Relaxed structures from a DFT study of cyclo[CH(SiCl3)CHCHCHCH] adsorbed on Si-terminated NiSi2(111)

They can include metastable forms and reference structures, such as a clean host or a free molecule. Learned potentials proposed many of the starting structures, and made any amorphous part.

A slab (C5Cl3H5Ni36Si73), relaxed in rev-vdW-DF2 with the first 54 atoms held:
122
Lattice="11.5344 0 0 -5.7672 9.9891 0 0 0 30" pbc="T T F"
Si 0 2.22 6
Si 3.845 2.22 6
Si 7.69 2.22 6
Si -1.922 5.55 6
Si 1.922 5.55 6
Si 5.767 5.55 6
Si -3.845 8.879 6
Si 0 8.879 6
Si 3.845 8.879 6
Ni 1.922 1.11 6.785
Ni 5.767 1.11 6.785
Ni 9.612 1.11 6.785
Ni 0 4.44 6.785
Ni 3.845 4.44 6.785
Ni 7.69 4.44 6.785
Ni -1.922 7.769 6.785
Ni 1.922 7.769 6.785
Ni 5.767 7.769 6.785
Si 0 0 7.57
Si 3.845 0 7.57
Si 7.69 0 7.57
Si -1.922 3.33 7.57
Si 1.922 3.33 7.57
Si 5.767 3.33 7.57
Si -3.845 6.659 7.57
Si 0 6.659 7.57
Si 3.845 6.659 7.57
Si 1.922 1.11 9.139
Si 5.767 1.11 9.139
Si 9.612 1.11 9.139
Si 0 4.44 9.139
Si 3.845 4.44 9.139
Si 7.69 4.44 9.139
Si -1.922 7.769 9.139
Si 1.922 7.769 9.139
Si 5.767 7.769 9.139
Ni 0 0 9.924
Ni 3.845 0 9.924
Ni 7.69 0 9.924
Ni -1.922 3.33 9.924
Ni 1.922 3.33 9.924
Ni 5.767 3.33 9.924
Ni -3.845 6.659 9.924
Ni 0 6.659 9.924
Ni 3.845 6.659 9.924
Si 0 2.22 10.709
Si 3.845 2.22 10.709
Si 7.69 2.22 10.709
Si -1.922 5.55 10.709
Si 1.922 5.55 10.709
Si 5.767 5.55 10.709
Si -3.845 8.879 10.709
Si 0 8.879 10.709
Si 3.845 8.879 10.709
Si -1.892 3.312 12.278
Si 1.954 3.31 12.272
Si 5.8 3.312 12.279
Si -3.813 6.635 12.276
Si 0.024 6.638 12.278
Si 3.884 6.638 12.279
Si -5.724 9.968 12.269
Si -1.901 9.968 12.269
Si 1.955 9.969 12.279
Ni 0.011 8.865 13.047
Ni 3.904 8.865 13.047
Ni 0.039 2.197 13.056
Ni 3.873 2.198 13.055
Ni 7.723 2.197 13.059
Ni -1.891 5.529 13.066
Ni 1.956 5.522 13.055
Ni 5.805 5.53 13.066
Ni -3.81 8.846 13.08
Si 1.959 7.757 13.748
Si 0.035 4.418 13.848
Si 3.882 4.42 13.847
Si 1.958 1.079 13.852
Si 5.798 1.09 13.852
Si 9.653 1.09 13.853
Si 7.726 4.417 13.867
Si -1.884 7.738 13.885
Si 5.803 7.739 13.887
Si 0.058 2.186 15.431
Si 3.896 2.185 15.431
Si 7.745 2.191 15.445
Si 0.034 8.852 15.45
Si 3.921 8.852 15.45
Si -1.866 5.513 15.475
Si 1.978 5.538 15.462
Si 5.821 5.513 15.475
Si -3.792 8.809 15.467
Ni 1.977 7.784 15.971
Ni 0.059 4.409 16.141
Ni 3.896 4.409 16.141
Ni 1.977 1.041 16.157
Ni 5.808 1.094 16.162
Ni 9.682 1.093 16.164
Ni 7.745 4.399 16.174
Ni -1.854 7.715 16.206
Ni 5.806 7.713 16.21
Si 1.976 3.266 16.822
Si 1.975 9.936 16.843
Si -1.852 3.308 16.896
Si 5.804 3.308 16.894
Si -3.791 6.621 16.925
Si -5.725 9.941 16.894
Si -1.858 9.941 16.894
Si 3.801 6.65 16.995
Si 0.149 6.652 16.989
H 1.965 4.941 18.361
C 0.737 6.707 18.919
C 3.197 6.704 18.924
C 1.965 5.781 19.088
C 1.29 8.033 19.307
C 2.646 8.031 19.31
H -0.159 6.403 19.485
H 4.088 6.397 19.495
H 0.663 8.901 19.52
H 3.275 8.897 19.525
Cl 0.283 3.621 20.712
Cl 3.624 3.606 20.712
Si 1.959 4.814 20.691
Cl 1.966 5.986 22.369

A slab (C5Cl3H5Ni36Si73), relaxed in rev-vdW-DF2 with the first 54 atoms held:
122
Lattice="11.5344 0 0 -5.7672 9.9891 0 0 0 30" pbc="T T F"
Si 0 2.22 6
Si 3.845 2.22 6
Si 7.69 2.22 6
Si -1.922 5.55 6
Si 1.922 5.55 6
Si 5.767 5.55 6
Si -3.845 8.879 6
Si 0 8.879 6
Si 3.845 8.879 6
Ni 1.922 1.11 6.785
Ni 5.767 1.11 6.785
Ni 9.612 1.11 6.785
Ni 0 4.44 6.785
Ni 3.845 4.44 6.785
Ni 7.69 4.44 6.785
Ni -1.922 7.769 6.785
Ni 1.922 7.769 6.785
Ni 5.767 7.769 6.785
Si 0 0 7.57
Si 3.845 0 7.57
Si 7.69 0 7.57
Si -1.922 3.33 7.57
Si 1.922 3.33 7.57
Si 5.767 3.33 7.57
Si -3.845 6.659 7.57
Si 0 6.659 7.57
Si 3.845 6.659 7.57
Si 1.922 1.11 9.139
Si 5.767 1.11 9.139
Si 9.612 1.11 9.139
Si 0 4.44 9.139
Si 3.845 4.44 9.139
Si 7.69 4.44 9.139
Si -1.922 7.769 9.139
Si 1.922 7.769 9.139
Si 5.767 7.769 9.139
Ni 0 0 9.924
Ni 3.845 0 9.924
Ni 7.69 0 9.924
Ni -1.922 3.33 9.924
Ni 1.922 3.33 9.924
Ni 5.767 3.33 9.924
Ni -3.845 6.659 9.924
Ni 0 6.659 9.924
Ni 3.845 6.659 9.924
Si 0 2.22 10.709
Si 3.845 2.22 10.709
Si 7.69 2.22 10.709
Si -1.922 5.55 10.709
Si 1.922 5.55 10.709
Si 5.767 5.55 10.709
Si -3.845 8.879 10.709
Si 0 8.879 10.709
Si 3.845 8.879 10.709
Si -1.884 3.305 12.279
Si 1.955 3.308 12.279
Si 5.801 3.31 12.279
Si -3.814 6.648 12.278
Si 0.033 6.641 12.272
Si 3.875 6.65 12.269
Si -5.73 9.972 12.276
Si -1.891 9.971 12.278
Si 1.963 9.961 12.269
Ni 7.733 2.175 13.047
Ni 5.786 5.546 13.047
Ni 0.037 2.196 13.066
Ni 3.882 2.201 13.059
Ni -1.881 5.533 13.055
Ni 1.956 5.535 13.055
Ni -3.811 8.861 13.067
Ni 0.04 8.856 13.056
Ni 3.892 8.863 13.08
Si 7.719 4.413 13.748
Si 0.037 4.415 13.846
Si -1.885 7.748 13.849
Si 1.961 1.089 13.867
Si 5.806 1.083 13.853
Si 9.658 1.092 13.885
Si 3.878 4.422 13.852
Si 5.815 7.75 13.886
Si 1.968 7.752 13.852
Si 3.899 2.184 15.445
Si 7.753 2.164 15.449
Si 1.98 5.52 15.431
Si 5.81 5.531 15.45
Si 0.06 8.844 15.432
Si 0.06 2.189 15.475
Si -1.883 5.505 15.462
Si -3.784 8.846 15.476
Si 3.935 8.865 15.467
Ni 7.707 4.382 15.971
Ni 0.054 4.409 16.139
Ni -1.865 7.73 16.142
Ni 1.987 1.08 16.174
Ni 5.818 1.055 16.164
Ni 9.682 1.1 16.208
Ni 3.881 4.41 16.162
Ni 5.852 7.733 16.207
Ni 2.011 7.753 16.157
Si 5.841 3.308 16.844
Si 0.083 6.642 16.822
Si 1.962 3.307 16.894
Si 3.921 6.625 16.894
Si -1.867 9.937 16.896
Si -5.705 9.959 16.925
Si 1.987 9.974 16.893
Si -1.933 3.368 16.991
Si -3.76 6.53 16.993
H -1.367 5.805 18.359
C 9.257 3.857 18.92
C 8.025 5.986 18.923
C -2.093 5.384 19.087
C 7.832 3.67 19.308
C 7.154 4.844 19.31
H 7.397 2.692 19.522
H -1.565 3.237 19.488
H 6.089 4.954 19.525
H -3.691 6.913 19.492
Cl 0.623 5.024 20.706
Si -1.253 5.869 20.688
Cl -1.052 7.915 20.711
Cl -2.264 5.28 22.368

A slab (C5Cl3H5Ni36Si73), relaxed in rev-vdW-DF2 with the first 54 atoms held:
122
Lattice="11.5344 0 0 -5.7672 9.9891 0 0 0 30" pbc="T T F"
Si 0 2.22 6
Si 3.845 2.22 6
Si 7.69 2.22 6
Si -1.922 5.55 6
Si 1.922 5.55 6
Si 5.767 5.55 6
Si -3.845 8.879 6
Si 0 8.879 6
Si 3.845 8.879 6
Ni 1.922 1.11 6.785
Ni 5.767 1.11 6.785
Ni 9.612 1.11 6.785
Ni 0 4.44 6.785
Ni 3.845 4.44 6.785
Ni 7.69 4.44 6.785
Ni -1.922 7.769 6.785
Ni 1.922 7.769 6.785
Ni 5.767 7.769 6.785
Si 0 0 7.57
Si 3.845 0 7.57
Si 7.69 0 7.57
Si -1.922 3.33 7.57
Si 1.922 3.33 7.57
Si 5.767 3.33 7.57
Si -3.845 6.659 7.57
Si 0 6.659 7.57
Si 3.845 6.659 7.57
Si 1.922 1.11 9.139
Si 5.767 1.11 9.139
Si 9.612 1.11 9.139
Si 0 4.44 9.139
Si 3.845 4.44 9.139
Si 7.69 4.44 9.139
Si -1.922 7.769 9.139
Si 1.922 7.769 9.139
Si 5.767 7.769 9.139
Ni 0 0 9.924
Ni 3.845 0 9.924
Ni 7.69 0 9.924
Ni -1.922 3.33 9.924
Ni 1.922 3.33 9.924
Ni 5.767 3.33 9.924
Ni -3.845 6.659 9.924
Ni 0 6.659 9.924
Ni 3.845 6.659 9.924
Si 0 2.22 10.709
Si 3.845 2.22 10.709
Si 7.69 2.22 10.709
Si -1.922 5.55 10.709
Si 1.922 5.55 10.709
Si 5.767 5.55 10.709
Si -3.845 8.879 10.709
Si 0 8.879 10.709
Si 3.845 8.879 10.709
Si -1.889 3.312 12.275
Si 1.954 3.311 12.278
Si 5.81 3.303 12.27
Si -3.809 6.635 12.279
Si 0.032 6.639 12.278
Si 3.88 6.64 12.28
Si -5.737 9.976 12.278
Si -1.892 9.969 12.272
Si 1.954 9.981 12.269
Ni 3.888 2.195 13.047
Ni 0.034 8.869 13.046
Ni 0.031 2.201 13.063
Ni 7.735 2.203 13.092
Ni -1.889 5.524 13.062
Ni 1.958 5.531 13.058
Ni 5.811 5.508 13.051
Ni -3.81 8.859 13.065
Ni 3.867 8.874 13.05
Si 1.961 1.093 13.834
Si 3.885 4.409 13.843
Si -1.881 7.745 13.832
Si 5.793 7.741 13.771
Si 1.953 7.756 13.841
Si 5.809 1.091 13.866
Si 9.661 1.089 13.894
Si 0.035 4.416 13.858
Si 7.734 4.424 13.893
Si 3.912 2.183 15.425
Si 1.973 5.512 15.436
Si 0.06 8.857 15.424
Si 0.061 2.189 15.47
Si 7.777 2.205 15.482
Si -1.861 5.518 15.468
Si 5.831 5.498 15.454
Si -3.802 8.838 15.475
Si 3.891 8.86 15.453
Ni 5.787 7.714 16.01
Ni 1.987 1.083 16.118
Ni 3.896 4.382 16.146
Ni -1.855 7.739 16.115
Ni 1.957 7.743 16.144
Ni 5.848 1.089 16.178
Ni 9.703 1.072 16.216
Ni 0.063 4.41 16.167
Ni 7.761 4.437 16.216
Si 3.884 6.618 16.82
Si -1.857 3.301 16.927
Si 1.98 3.281 16.885
Si 5.83 3.317 16.898
Si 0.043 6.637 16.882
Si -1.872 9.953 16.851
Si 2 9.952 16.899
Si -3.816 6.718 16.997
Si -5.645 9.884 17
H 5.291 7.425 18.539
C -4.062 7.267 18.925
C -5.293 9.393 18.929
C 6.071 7.875 19.188
C -3.171 8.42 19.255
C -3.849 9.591 19.257
H 11.322 0.045 19.506
H 2.354 0.58 19.46
H 7.687 6.352 19.501
H -2.105 8.31 19.456
Si 5.394 7.479 20.883
Cl 5.2 5.436 21.023
Cl 3.525 8.327 21.029
Cl 6.545 8.143 22.443
